Relaxed point defects in K5Hf4Au3O12 (C2/m)

Each is one defect in a periodic cell, named by the atoms that it adds and removes. Nearby atoms may have rearranged, and its site needn't be the most stable one. Unless it was free, the lattice is the bulk crystal's, which may come from another functional.

Hf in place of one Au atom (Au8Hf13K15O36, charge +3), loosely relaxed in r2SCAN:
72
Lattice="-8.7361 -5.0834 -0.0525 -8.7361 5.0834 -0.0525 -0.052 0 -12.4479" pbc="T T T"
K -14.596 -1.518 -12.521
K -11.717 0.026 -12.515
K -2.983 1.533 -12.436
O -6.654 -2.022 -10.565
O -15.903 0.009 -10.556
O -12.48 2.022 -10.583
O -9.554 3.08 -10.551
O -9.555 -3.05 -10.496
O -12.459 -1.975 -10.537
O -10.093 0.011 -10.544
O -4.253 0.01 -10.479
O -6.636 2.011 -10.53
Hf -7.783 -3.398 -9.529
Hf -10.734 -1.655 -9.481
Hf -4.896 -1.673 -9.453
Hf -10.728 1.704 -9.481
Hf -7.795 3.372 -9.454
Hf -4.892 1.705 -9.409
K -7.833 0.024 -8.896
K -2.022 -0.032 -8.765
K -13.643 0.035 -8.688
O -11.921 -2.882 -8.268
O -16.937 0.007 -8.269
O -9.066 2.215 -8.266
O -12.029 2.855 -8.286
O -6.219 -2.838 -8.243
O -11.051 0.008 -8.235
O -5.322 0.013 -8.223
O -6.14 2.897 -8.243
O -8.997 -2.154 -8.137
Au -11.565 -2.891 -6.295
Au -5.945 -2.896 -6.26
Hf -8.751 -2.677 -6.28
Au -11.584 0.022 -6.269
Au -5.949 0.021 -6.287
Au -8.759 2.098 -6.277
Au -11.729 2.945 -6.301
Au -5.792 2.942 -6.254
Au -8.767 4.906 -6.278
O -8.526 -2.157 -4.422
O -5.598 -2.881 -4.286
O -11.304 -2.836 -4.31
O -12.205 0.014 -4.332
O -6.477 0.007 -4.32
O -0.588 0.005 -4.285
O -8.455 2.217 -4.288
O -11.383 2.897 -4.311
O -5.493 2.852 -4.269
K -3.882 0.036 -3.874
K -15.5 -0.033 -3.794
K -9.69 0.024 -3.669
Hf -12.627 -1.674 -3.101
Hf -6.789 -1.656 -3.072
Hf -12.63 1.704 -3.144
Hf -6.795 1.703 -3.072
Hf -9.728 3.371 -3.1
Hf -9.74 -3.398 -3.028
O -7.967 -3.051 -2.061
O -13.27 0.01 -2.074
O -10.868 -2.022 -1.989
O -5.065 -1.974 -2.017
O -7.43 0.01 -2.01
O -1.62 0.01 -1.999
O -10.886 2.01 -2.024
O -5.042 2.022 -1.972
O -7.968 3.08 -2.002
K -8.737 -1.529 -0.056
K -14.539 1.533 -0.119
K -8.736 1.528 -0.053
K -8.735 5.034 -0.054
K -2.926 -1.518 -0.034
K -5.805 0.026 -0.04

Hf in place of one Au atom (Au8Hf13K15O36, charge +2, atomic moments summing to 0.7 μB), loosely relaxed in r2SCAN:
72
Lattice="-8.7361 -5.0834 -0.0525 -8.7361 5.0834 -0.0525 -0.052 0 -12.4479" pbc="T T T"
K -14.595 -1.522 -12.523
K -5.855 0.02 -12.481
K -2.979 1.524 -12.441
O -12.473 -1.983 -10.56
O -6.661 -2.015 -10.575
O -15.896 0.002 -10.583
O -10.094 0.004 -10.556
O -12.486 2.012 -10.588
O -9.565 3.081 -10.566
O -9.572 -3.08 -10.546
O -4.247 0.005 -10.48
O -6.646 2.005 -10.542
Hf -7.795 -3.408 -9.536
Hf -10.734 -1.677 -9.503
Hf -10.729 1.7 -9.485
Hf -7.804 3.38 -9.457
Hf -4.905 -1.682 -9.45
Hf -4.9 1.697 -9.415
K -7.846 0.03 -8.883
K -13.644 0.014 -8.666
K -2.018 -0.031 -8.71
O -11.945 -2.877 -8.285
O -6.208 -2.865 -8.266
O -16.921 0.007 -8.299
O -11.048 -0.004 -8.25
O -9.081 2.227 -8.277
O -12.027 2.849 -8.292
O -6.156 2.883 -8.253
O -9.022 -2.18 -8.22
O -5.336 0.003 -8.23
Au -11.568 -2.891 -6.295
Au -5.94 -2.892 -6.264
Hf -8.727 -2.435 -6.29
Au -11.529 0.004 -6.264
Au -5.996 0.005 -6.288
Au -8.764 2.132 -6.275
Au -11.714 2.93 -6.3
Au -5.818 2.931 -6.253
Au -8.723 5.061 -6.274
O -11.319 -2.857 -4.288
O -5.585 -2.88 -4.276
O -8.524 -2.167 -4.348
O -12.184 0.005 -4.327
O -6.471 0.002 -4.294
O -0.576 0.004 -4.257
O -8.444 2.225 -4.274
O -11.371 2.886 -4.304
O -5.498 2.85 -4.257
K -3.882 0.021 -3.897
K -15.496 -0.034 -3.828
K -9.677 0.039 -3.655
Hf -12.62 -1.687 -3.102
Hf -6.797 -1.669 -3.06
Hf -12.627 1.701 -3.139
Hf -6.793 1.701 -3.068
Hf -9.717 3.383 -3.1
Hf -9.734 -3.409 -3.03
O -13.271 0.008 -2.076
O -7.956 -3.075 -2.022
O -10.861 -2.014 -1.978
O -5.058 -1.982 -2.002
O -7.433 0.004 -1.993
O -1.632 0.002 -1.98
O -10.882 2.009 -2.015
O -5.038 2.013 -1.961
O -7.962 3.08 -1.984
K -8.737 -1.528 -0.056
K -11.668 0.02 -0.072
K -14.547 1.526 -0.117
K -8.737 1.525 -0.052
K -8.737 5.034 -0.057
K -2.93 -1.523 -0.031

Au in place of one O atom (Au10Hf12K15O35, charge +1), loosely relaxed in r2SCAN:
72
Lattice="-8.7361 -5.0834 -0.0525 -8.7361 5.0834 -0.0525 -0.052 0 -12.4479" pbc="T T T"
K -17.479 0 -12.508
O -9.507 -3.018 -10.616
O -12.449 -1.982 -10.585
O -6.626 -1.959 -10.602
O -4.207 0.002 -10.565
O -12.448 1.983 -10.586
O -6.626 1.962 -10.603
O -9.508 3.019 -10.616
O -10.046 0.001 -10.543
O -16.041 0 -10.328
Hf -7.748 -3.215 -9.508
Hf -10.686 -1.676 -9.489
Hf -4.804 -1.66 -9.456
Hf -10.687 1.677 -9.489
Hf -4.804 1.663 -9.453
Hf -7.748 3.215 -9.509
K -1.844 0.001 -9.106
K -13.612 -0.001 -8.921
K -7.792 0 -8.423
O -11.903 -2.945 -8.331
O -6.075 -2.809 -8.317
O -9.043 -2.197 -8.293
O -11.105 0 -8.274
O -9.043 2.198 -8.293
O -6.079 2.809 -8.315
O -11.905 2.946 -8.332
O -5.188 0 -8.233
Au -16.326 0.008 -7.266
Au -11.698 -2.976 -6.292
Au -5.771 -2.95 -6.301
Au -8.741 -2.275 -6.261
Au -11.711 0 -6.323
Au -8.74 2.273 -6.261
Au -5.778 2.947 -6.297
Au -11.71 2.979 -6.293
Au -5.697 -0.001 -6.231
Au -1.252 -0.013 -6.18
O -11.355 -2.876 -4.275
O -5.527 -2.884 -4.283
O -8.435 -2.281 -4.255
O -12.246 0 -4.35
O -6.366 0 -4.299
O -8.436 2.28 -4.255
O -11.36 2.88 -4.277
O -5.527 2.881 -4.281
K -15.559 -0.001 -4.056
K -9.645 -0.001 -3.998
O -0.605 0.001 -4.019
K -3.843 0.002 -3.655
Hf -12.623 -1.68 -3.124
Hf -6.797 -1.703 -3.098
Hf -12.624 1.679 -3.125
Hf -6.798 1.702 -3.097
Hf -9.707 -3.406 -3.005
Hf -9.708 3.406 -3.006
O -13.287 0 -2.056
O -7.455 0 -2.06
O -10.89 -1.969 -1.982
O -5.05 -2.009 -1.983
O -10.889 1.97 -1.985
O -5.05 2.008 -1.982
O -7.938 -3.074 -1.937
O -7.939 3.075 -1.938
O -1.669 0 -1.801
K -14.592 -1.525 -0.162
K -14.593 1.526 -0.162
K -8.775 -1.479 -0.115
K -2.962 -1.55 -0.054
K -11.642 0.001 -0.093
K -5.846 0.001 -0.057
K -8.776 1.48 -0.115
K -2.958 1.55 -0.051

Au in place of one O atom (Au10Hf12K15O35, charge +3), loosely relaxed in r2SCAN:
72
Lattice="-8.7361 -5.0834 -0.0525 -8.7361 5.0834 -0.0525 -0.052 0 -12.4479" pbc="T T T"
K -14.632 1.681 -12.452
O -9.615 -3.041 -10.704
O -12.513 -1.91 -10.66
O -16.001 0.019 -10.676
O -10.071 0.057 -10.572
O -4.254 0.07 -10.595
O -6.679 2.039 -10.587
O -12.454 2.126 -10.641
O -9.585 3.124 -10.61
O -6.547 -2.199 -10.001
Hf -8.045 -3.464 -9.563
Hf -10.791 -1.608 -9.54
Hf -4.728 -1.51 -9.479
Hf -10.711 1.738 -9.536
Hf -4.904 1.812 -9.515
Hf -7.837 3.409 -9.526
K -13.762 0.226 -8.899
K -7.851 0.009 -8.672
O -12.026 -2.777 -8.338
O -9.195 -2.253 -8.349
O -16.849 0.037 -8.312
O -11.164 0.042 -8.328
K -2.022 0.041 -8.307
O -5.172 0.141 -8.263
O -9.1 2.264 -8.316
O -12.032 2.862 -8.293
O -6.153 2.962 -8.323
Au -6.231 -2.296 -6.751
Au -8.905 -2.199 -6.359
Au -11.74 -2.871 -6.327
Au -17.221 -0.004 -6.269
Au -11.622 0.012 -6.339
Au -5.69 0.201 -6.3
Au -8.823 2.173 -6.32
Au -11.809 2.889 -6.284
Au -5.915 2.984 -6.324
Au -14.361 0.451 -5.772
O -11.397 -2.9 -4.352
O -8.471 -2.21 -4.386
O -6.358 0.02 -4.39
O -12.158 -0.012 -4.342
O -0.448 -0.018 -4.259
O -8.488 2.186 -4.34
O -11.416 2.872 -4.312
O -5.608 2.97 -4.32
O -5.587 -3.037 -4.231
K -9.671 -0.01 -3.81
K -3.864 -0.006 -3.706
Hf -9.724 -3.393 -3.183
Hf -6.803 -1.714 -3.178
K -15.599 -0.031 -3.152
Hf -6.836 1.692 -3.156
Hf -12.62 -1.687 -3.143
Hf -12.627 1.685 -3.099
Hf -9.738 3.365 -3.149
O -10.88 -2.006 -2.075
O -7.436 -0.012 -2.123
O -1.636 0.007 -2.075
O -5.08 2.03 -2.052
O -8.001 -3.005 -2.044
O -5.06 -1.98 -2.016
O -13.231 -0.009 -2.049
O -10.875 2.006 -2.017
O -8.013 3.004 -2.017
K -8.914 -1.44 -0.265
K -5.759 0.106 -0.219
K -14.559 -1.491 -0.129
K -2.878 -1.47 -0.096
K -0.079 -0.033 -0.071
K -11.661 0.102 -0.091
K -8.708 1.537 -0.062
K -2.892 1.573 -0.067

Au in place of one O atom (Au10Hf12K15O35, charge -1), loosely relaxed in r2SCAN:
72
Lattice="-8.7361 -5.0834 -0.0525 -8.7361 5.0834 -0.0525 -0.052 0 -12.4479" pbc="T T T"
K -11.747 -0.001 -12.485
K -0.11 0 -12.407
O -6.609 -1.979 -10.652
O -6.61 1.978 -10.651
O -9.53 -3.059 -10.632
O -12.457 -1.963 -10.639
O -10.041 0.001 -10.553
O -4.206 0.001 -10.591
O -12.455 1.965 -10.641
O -9.529 3.06 -10.632
O -15.968 0 -10.536
Hf -7.744 -3.272 -9.555
Hf -7.743 3.273 -9.554
Hf -10.693 -1.682 -9.498
Hf -4.819 -1.677 -9.494
Hf -10.693 1.683 -9.498
Hf -4.818 1.676 -9.493
K -1.924 -0.001 -8.934
K -13.641 -0.001 -8.828
O -11.957 -2.861 -8.374
O -11.96 2.859 -8.373
O -6.108 -2.755 -8.334
O -9.041 -2.216 -8.331
O -11.099 0.001 -8.282
K -7.799 0.003 -8.347
O -5.161 -0.001 -8.267
O -9.043 2.221 -8.33
O -6.109 2.753 -8.332
Au -16.554 0.003 -7.48
Au -11.706 -2.913 -6.28
Au -5.786 -2.88 -6.308
Au -8.758 -2.333 -6.274
Au -11.723 0.001 -6.312
Au -8.758 2.337 -6.274
Au -11.714 2.917 -6.279
Au -5.787 2.872 -6.308
Au -5.631 -0.005 -6.241
Au -1.337 -0.004 -6.017
O -5.484 -2.841 -4.272
K -15.408 -0.002 -4.304
O -12.241 0 -4.313
O -6.334 -0.001 -4.295
O -5.483 2.838 -4.273
O -11.297 -2.833 -4.192
O -8.411 -2.264 -4.245
O -8.41 2.268 -4.246
O -11.301 2.836 -4.192
K -9.634 0.001 -4.029
O -0.314 0 -3.795
K -3.813 0.002 -3.693
Hf -12.587 -1.682 -3.079
Hf -6.778 -1.701 -3.091
Hf -12.588 1.682 -3.079
Hf -6.779 1.7 -3.091
Hf -9.67 -3.405 -2.992
Hf -9.671 3.406 -2.992
O -7.446 0 -2.062
O -5.032 -2.004 -1.956
O -13.292 -0.001 -2.031
O -5.032 2.003 -1.956
O -7.926 -3.018 -1.893
O -10.878 -1.934 -1.895
O -10.877 1.933 -1.896
O -7.926 3.019 -1.893
O -1.771 0 -1.829
K -14.626 -1.503 -0.178
K -14.626 1.5 -0.178
K -8.807 -1.467 -0.104
K -2.991 -1.539 -0.062
K -8.808 1.468 -0.104
K -2.988 1.54 -0.059
K -5.878 0.001 -0.046

Au in place of one O atom (Au10Hf12K15O35, charge -3), loosely relaxed in r2SCAN:
72
Lattice="-8.7361 -5.0834 -0.0525 -8.7361 5.0834 -0.0525 -0.052 0 -12.4479" pbc="T T T"
K -17.5 0.007 -12.371
O -6.7 -2.004 -10.754
O -12.675 1.865 -10.841
O -9.602 -3.046 -10.651
O -12.567 -1.959 -10.732
O -10.273 -0.026 -10.737
O -4.133 0.014 -10.692
O -6.61 1.991 -10.71
O -9.591 3.042 -10.636
O -16.277 -0.006 -10.068
Hf -4.851 -1.671 -9.649
Hf -10.729 -1.626 -9.569
Hf -10.734 1.605 -9.572
Hf -4.84 1.642 -9.553
Hf -7.839 -3.018 -9.47
Hf -7.846 2.94 -9.459
K -1.811 0.02 -9.178
K -13.797 -0.01 -9.106
O -11.895 3.013 -8.756
O -8.913 1.512 -8.7
O -8.977 -1.71 -8.555
O -11.921 -2.911 -8.484
O -5.497 -0.017 -8.546
O -6.04 -2.779 -8.365
O -11.381 -0.01 -8.365
O -6.049 2.773 -8.327
Au -16.656 -0.083 -7.486
K -7.584 -0.071 -6.988
Au -4.104 -0.281 -6.777
Au -11.925 -0.051 -6.387
Au -11.243 2.501 -6.385
Au -11.603 -2.818 -6.343
Au -5.671 -2.756 -6.342
Au -5.73 2.816 -6.306
Au -8.54 -3.008 -6.18
Au -8.511 2.797 -6.192
Au -1.557 -0.108 -6.099
O -12.354 0.059 -4.378
O -5.504 -2.722 -4.302
O -5.531 2.805 -4.273
O -11.302 -2.738 -4.219
O -8.487 -2.13 -4.163
K -15.456 0.043 -4.243
O -6.518 0.056 -4.203
K -9.777 0.032 -4.007
O -8.524 2.21 -4.036
O -11.381 3.063 -3.953
O -0.472 0.027 -3.881
K -3.949 0.117 -3.744
Hf -12.649 -1.659 -3.096
Hf -6.839 -1.595 -3.095
Hf -12.619 1.791 -3.085
Hf -9.686 -3.366 -2.968
Hf -6.864 1.684 -3.025
Hf -9.713 3.454 -2.883
O -13.376 0.018 -2.109
O -7.96 -3.045 -1.872
O -5.066 -1.964 -1.943
O -10.925 -1.903 -1.922
O -7.513 0.023 -1.906
O -5.041 2.042 -1.938
O -10.888 1.863 -1.845
O -7.925 3.117 -1.756
O -1.683 0.064 -1.716
K -14.664 1.503 -0.225
K -14.61 -1.478 -0.146
K -8.834 -1.461 -0.092
K -11.805 -0.009 -0.144
K -5.833 0.01 -0.068
K -8.83 1.449 -0.074
K -2.967 1.571 -0.065
K -2.92 -1.554 -0.03

Au in place of one O atom (Au10Hf12K15O35, charge +2, atomic moments summing to 0.8 μB), loosely relaxed in r2SCAN:
72
Lattice="-8.7361 -5.0834 -0.0525 -8.7361 5.0834 -0.0525 -0.052 0 -12.4479" pbc="T T T"
K -14.631 1.645 -12.482
O -9.597 -3.047 -10.654
O -12.511 -1.92 -10.661
O -15.979 0.046 -10.638
O -10.078 0.058 -10.574
O -4.245 0.062 -10.563
O -6.68 2.05 -10.586
O -12.471 2.105 -10.625
O -9.583 3.129 -10.607
O -6.586 -2.107 -10.193
Hf -7.992 -3.414 -9.511
Hf -10.784 -1.607 -9.532
Hf -4.769 -1.533 -9.465
Hf -10.715 1.752 -9.522
Hf -4.914 1.802 -9.501
Hf -7.84 3.428 -9.505
K -13.717 0.155 -8.971
K -7.861 0.036 -8.704
K -2.036 0.075 -8.368
O -12.042 -2.758 -8.332
O -9.201 -2.211 -8.33
O -16.898 0.035 -8.308
O -11.152 0.054 -8.322
O -5.206 0.138 -8.259
O -9.095 2.265 -8.307
O -11.994 2.903 -8.304
O -6.168 2.952 -8.309
Au -6.281 -2.395 -7.076
Au -11.749 -2.872 -6.316
Au -8.911 -2.147 -6.326
Au -17.279 0.007 -6.271
Au -11.616 0.017 -6.328
Au -5.749 0.127 -6.292
Au -8.803 2.161 -6.303
Au -11.753 2.924 -6.289
Au -5.909 2.962 -6.3
Au -14.348 0.483 -5.907
O -6.378 -0.001 -4.363
O -11.39 -2.896 -4.33
O -8.478 -2.199 -4.349
O -12.158 -0.014 -4.333
O -8.473 2.19 -4.311
O -11.396 2.874 -4.305
O -5.586 2.929 -4.295
O -5.583 -3.007 -4.225
O -0.482 -0.011 -4.249
K -9.67 -0.001 -3.788
K -3.861 -0.005 -3.747
K -15.588 -0.042 -3.278
Hf -9.72 -3.392 -3.157
Hf -6.788 -1.727 -3.174
Hf -12.619 -1.69 -3.136
Hf -12.644 1.696 -3.117
Hf -6.825 1.678 -3.125
Hf -9.733 3.366 -3.124
O -13.247 -0.004 -2.053
O -7.434 -0.011 -2.085
O -7.984 -3.039 -2.026
O -10.874 -1.999 -2.047
O -5.04 -1.968 -1.99
O -1.637 0.004 -2.044
O -10.869 2.007 -2.009
O -5.065 2.016 -2.02
O -7.993 3.024 -1.997
K -8.857 -1.468 -0.213
K -5.771 0.061 -0.171
K -14.573 -1.49 -0.134
K -2.891 -1.484 -0.082
K -11.648 0.089 -0.109
K -8.711 1.535 -0.055
K -2.905 1.561 -0.059
K -0.067 -0.009 -0.036

Au in place of one O atom (Au10Hf12K15O35, charge -2, atomic moments summing to 0.8 μB), loosely relaxed in r2SCAN:
72
Lattice="-8.7361 -5.0834 -0.0525 -8.7361 5.0834 -0.0525 -0.052 0 -12.4479" pbc="T T T"
K -8.757 -5.065 -12.338
O -12.643 1.876 -10.83
O -12.527 -1.975 -10.696
O -6.677 -2.021 -10.73
O -10.221 -0.026 -10.71
O -4.125 0.022 -10.669
O -6.598 2.006 -10.698
O -9.556 3.022 -10.665
O -9.571 -3.03 -10.633
O -16.294 -0.01 -10.043
Hf -4.832 -1.67 -9.637
Hf -10.7 -1.621 -9.55
Hf -10.71 1.623 -9.575
Hf -7.817 -3.032 -9.452
Hf -4.836 1.646 -9.538
Hf -7.825 2.999 -9.484
K -13.758 -0.005 -9.154
K -1.77 0.017 -9.192
O -11.872 3.007 -8.732
O -8.94 1.659 -8.579
O -8.961 -1.744 -8.501
O -5.526 -0.01 -8.549
O -11.912 -2.901 -8.434
O -6.016 -2.797 -8.357
O -11.345 0.008 -8.357
O -6.058 2.808 -8.332
Au -16.449 -0.086 -7.296
K -7.581 -0.044 -6.96
Au -4.132 -0.23 -6.819
Au -11.911 -0.051 -6.387
Au -11.634 -2.807 -6.341
Au -5.679 -2.798 -6.335
Au -11.442 2.573 -6.335
Au -5.773 2.869 -6.313
Au -8.558 -2.953 -6.192
Au -1.551 -0.071 -6.184
Au -8.648 2.77 -6.204
O -12.359 0.045 -4.383
O -11.334 -2.766 -4.27
O -5.516 -2.755 -4.304
O -5.561 2.84 -4.292
O -8.504 -2.132 -4.165
O -6.506 0.042 -4.225
K -15.505 0.046 -4.1
O -8.525 2.207 -4.083
K -9.788 0.03 -3.976
O -11.365 2.984 -3.998
O -0.541 0.017 -3.927
K -3.935 0.067 -3.769
Hf -12.664 -1.671 -3.122
Hf -6.843 -1.604 -3.105
Hf -6.862 1.669 -3.06
Hf -12.629 1.764 -3.077
Hf -9.698 -3.379 -2.982
Hf -9.721 3.446 -2.9
O -13.365 0 -2.101
O -5.073 -1.974 -1.957
O -10.934 -1.93 -1.968
O -5.05 2.021 -1.976
O -7.965 -3.078 -1.897
O -7.517 0.011 -1.929
O -10.9 1.873 -1.847
O -7.932 3.112 -1.807
O -1.685 0.048 -1.73
K -14.617 -1.499 -0.186
K -14.65 1.501 -0.22
K -8.814 -1.482 -0.097
K -11.77 -0.028 -0.14
K -5.835 0.007 -0.068
K -8.831 1.444 -0.111
K -2.97 1.575 -0.074
K -2.926 -1.547 -0.037

Au in place of one Hf atom (Au10Hf11K15O36, charge -3), loosely relaxed in r2SCAN:
72
Lattice="-8.7361 -5.0834 -0.0525 -8.7361 5.0834 -0.0525 -0.052 0 -12.4479" pbc="T T T"
K -14.565 -1.494 -12.451
K -8.743 1.498 -12.366
K -2.854 -1.483 -12.184
K -6.044 -0.199 -12.235
K -14.259 1.564 -12.217
O -7.277 -2.229 -10.964
O -11.998 1.581 -10.837
O -9.796 -3.283 -10.571
O -12.491 -1.877 -10.616
O -15.864 -0.026 -10.56
O -4.182 0.257 -10.551
O -9.854 -0.166 -10.517
O -6.667 2.028 -10.52
O -9.497 3.102 -10.519
Hf -7.929 -3.41 -9.574
Au -5.011 -1.412 -9.558
Hf -10.728 -1.742 -9.514
Hf -10.596 1.578 -9.486
Hf -4.912 1.814 -9.384
Hf -7.78 3.417 -9.384
K -13.558 0.359 -8.98
K -7.695 -0.195 -8.898
K -2.208 -0.133 -8.775
O -6.282 -2.718 -8.419
O -11.935 -2.897 -8.301
O -9.111 -2.248 -8.302
O -11.1 -0.119 -8.26
O -17.135 -0.029 -8.311
O -8.809 2.027 -8.265
O -6.016 3.284 -8.3
O -11.706 2.61 -8.218
O -5.459 0.593 -7.966
Au -5.826 -2.738 -6.396
Au -11.653 -2.988 -6.308
Au -8.754 -2.174 -6.307
Au -11.764 -0.073 -6.328
Au -0.236 -0.051 -6.258
Au -8.582 2.077 -6.25
Au -11.505 2.795 -6.262
Au -5.75 3.156 -6.281
Au -6.037 0.241 -6.13
O -11.4 -2.899 -4.282
O -5.502 -2.762 -4.283
O -8.447 -2.232 -4.273
O -12.291 0.007 -4.311
O -6.498 0.015 -4.16
O -0.667 -0.038 -4.231
O -8.429 2.246 -4.191
O -11.328 2.829 -4.215
O -5.577 2.897 -4.217
K -15.52 0.084 -4.149
K -3.878 -0.061 -3.993
K -9.68 0.01 -4.005
Hf -9.737 -3.413 -3.115
Hf -12.66 -1.687 -3.116
Hf -12.648 1.703 -3.064
Hf -6.814 -1.706 -3.015
Hf -6.817 1.703 -2.972
Hf -9.728 3.379 -3.002
O -7.977 -3.133 -2.026
O -10.881 -2.017 -2.039
O -13.267 -0.006 -2.017
O -5.078 -2.035 -1.915
O -7.482 -0.012 -1.916
O -1.623 0.007 -1.925
O -10.897 2.012 -1.923
O -5.049 2.02 -1.926
O -7.975 3.072 -1.875
K -8.61 -4.978 -0.074
K -8.944 -1.633 -0.147
K -11.467 -0.105 -0.146
K -3.004 1.534 -0.03

Au in place of one Hf atom (Au10Hf11K15O36, charge -1), loosely relaxed in r2SCAN:
72
Lattice="-8.7361 -5.0834 -0.0525 -8.7361 5.0834 -0.0525 -0.052 0 -12.4479" pbc="T T T"
K -8.784 -1.586 -12.492
K -14.551 -1.489 -12.483
K -8.792 1.526 -12.458
K -3 1.481 -12.457
K -2.943 -1.54 -12.338
K -5.946 -0.036 -12.338
K -14.36 1.56 -12.33
O -12.112 1.587 -10.881
O -9.633 -3.16 -10.594
O -12.457 -1.977 -10.608
O -6.914 -1.954 -10.625
O -15.895 0.029 -10.581
O -9.541 3.118 -10.573
O -9.884 -0.097 -10.511
O -6.666 2.033 -10.521
O -4.263 0.054 -10.443
Hf -10.688 1.625 -9.565
Hf -7.914 -3.412 -9.49
Hf -10.714 -1.696 -9.49
Au -5.125 -1.608 -9.446
Hf -4.911 1.779 -9.368
Hf -7.815 3.418 -9.436
K -13.593 0.207 -8.967
K -7.793 -0.054 -8.707
K -2.164 -0.076 -8.725
O -12.033 2.766 -8.4
O -11.947 -2.848 -8.288
O -6.249 -2.843 -8.291
O -9.104 -2.232 -8.272
O -17.059 0.017 -8.317
O -11.11 -0.032 -8.284
O -8.996 2.184 -8.28
O -6.094 3.134 -8.283
O -5.33 0.383 -8.018
Au -11.672 2.84 -6.389
Au -11.651 -2.953 -6.29
Au -5.85 -2.819 -6.285
Au -8.754 -2.177 -6.268
Au -11.738 -0.033 -6.332
Au -8.696 2.142 -6.278
Au -5.798 3.095 -6.263
Au -0.15 -0.013 -6.248
Au -5.935 0.17 -6.147
O -11.366 -2.887 -4.275
O -5.521 -2.811 -4.251
O -8.43 -2.239 -4.25
O -12.267 -0.01 -4.331
O -0.637 -0.018 -4.255
O -11.342 2.818 -4.328
O -6.46 0.004 -4.19
O -8.423 2.224 -4.249
O -5.549 2.883 -4.227
K -15.516 0.035 -3.985
K -9.669 -0.003 -3.974
K -3.851 -0.044 -3.896
Hf -9.719 -3.41 -3.085
Hf -12.634 -1.698 -3.11
Hf -12.624 1.69 -3.104
Hf -9.726 3.373 -3.091
Hf -6.801 -1.7 -3.008
Hf -6.803 1.7 -3.014
O -7.957 -3.116 -1.973
O -10.864 -2.037 -2
O -13.244 -0.006 -2.032
O -1.629 -0.016 -1.965
O -10.874 2.004 -2.001
O -5.044 -2.018 -1.929
O -7.461 -0.005 -1.934
O -5.04 2.008 -1.931
O -7.971 3.083 -1.948
K -11.44 -0.133 -0.171
K -17.397 0 -0.155

Au in place of one Hf atom (Au10Hf11K15O36, charge -2, atomic moments summing to 0.9 μB), loosely relaxed in r2SCAN:
72
Lattice="-8.7361 -5.0834 -0.0525 -8.7361 5.0834 -0.0525 -0.052 0 -12.4479" pbc="T T T"
K -14.568 -1.493 -12.48
K -8.759 1.507 -12.406
K -2.902 -1.508 -12.257
K -5.984 -0.131 -12.304
K -14.326 1.541 -12.292
O -7.088 -2.095 -10.797
O -12.096 1.608 -10.839
O -9.711 -3.211 -10.587
O -12.486 -1.916 -10.619
O -15.885 0.001 -10.567
O -9.886 -0.124 -10.518
O -4.224 0.189 -10.508
O -6.674 2.034 -10.528
O -9.529 3.112 -10.545
Hf -7.923 -3.406 -9.525
Hf -10.725 -1.712 -9.501
Au -5.112 -1.467 -9.478
Hf -10.661 1.612 -9.513
Hf -4.908 1.82 -9.404
Hf -7.808 3.419 -9.411
K -13.591 0.293 -8.943
K -7.765 -0.12 -8.797
K -2.202 -0.098 -8.741
O -11.955 -2.861 -8.298
O -6.3 -2.774 -8.326
O -9.122 -2.238 -8.287
O -11.105 -0.075 -8.27
O -17.104 -0.008 -8.316
O -8.907 2.101 -8.275
O -11.857 2.674 -8.289
O -6.065 3.183 -8.288
O -5.355 0.42 -8.036
Au -11.655 -2.967 -6.301
Au -5.84 -2.794 -6.326
Au -8.764 -2.168 -6.286
Au -11.745 -0.054 -6.326
Au -0.19 -0.032 -6.252
Au -8.626 2.104 -6.266
Au -11.568 2.822 -6.313
Au -5.772 3.115 -6.271
Au -5.963 0.184 -6.167
O -11.376 -2.895 -4.279
O -5.501 -2.794 -4.266
O -8.438 -2.231 -4.262
O -12.272 -0.003 -4.318
O -11.322 2.82 -4.262
O -6.467 0.012 -4.196
O -0.647 -0.028 -4.243
O -8.416 2.236 -4.221
O -5.553 2.886 -4.224
K -15.512 0.054 -4.068
K -3.854 -0.055 -3.954
K -9.67 0.007 -3.99
Hf -9.72 -3.412 -3.1
Hf -12.638 -1.695 -3.112
Hf -12.629 1.695 -3.081
Hf -6.8 -1.704 -3.023
Hf -6.8 1.699 -3.001
Hf -9.718 3.376 -3.043
O -7.956 -3.125 -2.001
O -10.862 -2.024 -2.017
O -13.251 -0.008 -2.024
O -10.879 2.01 -1.953
O -5.056 -2.027 -1.924
O -7.463 -0.011 -1.938
O -1.62 -0.005 -1.943
O -5.037 2.011 -1.929
O -7.963 3.074 -1.91
K -11.46 -0.103 -0.15
K -8.833 -1.617 -0.089
K -17.382 0.041 -0.133
K -2.977 1.512 -0.022
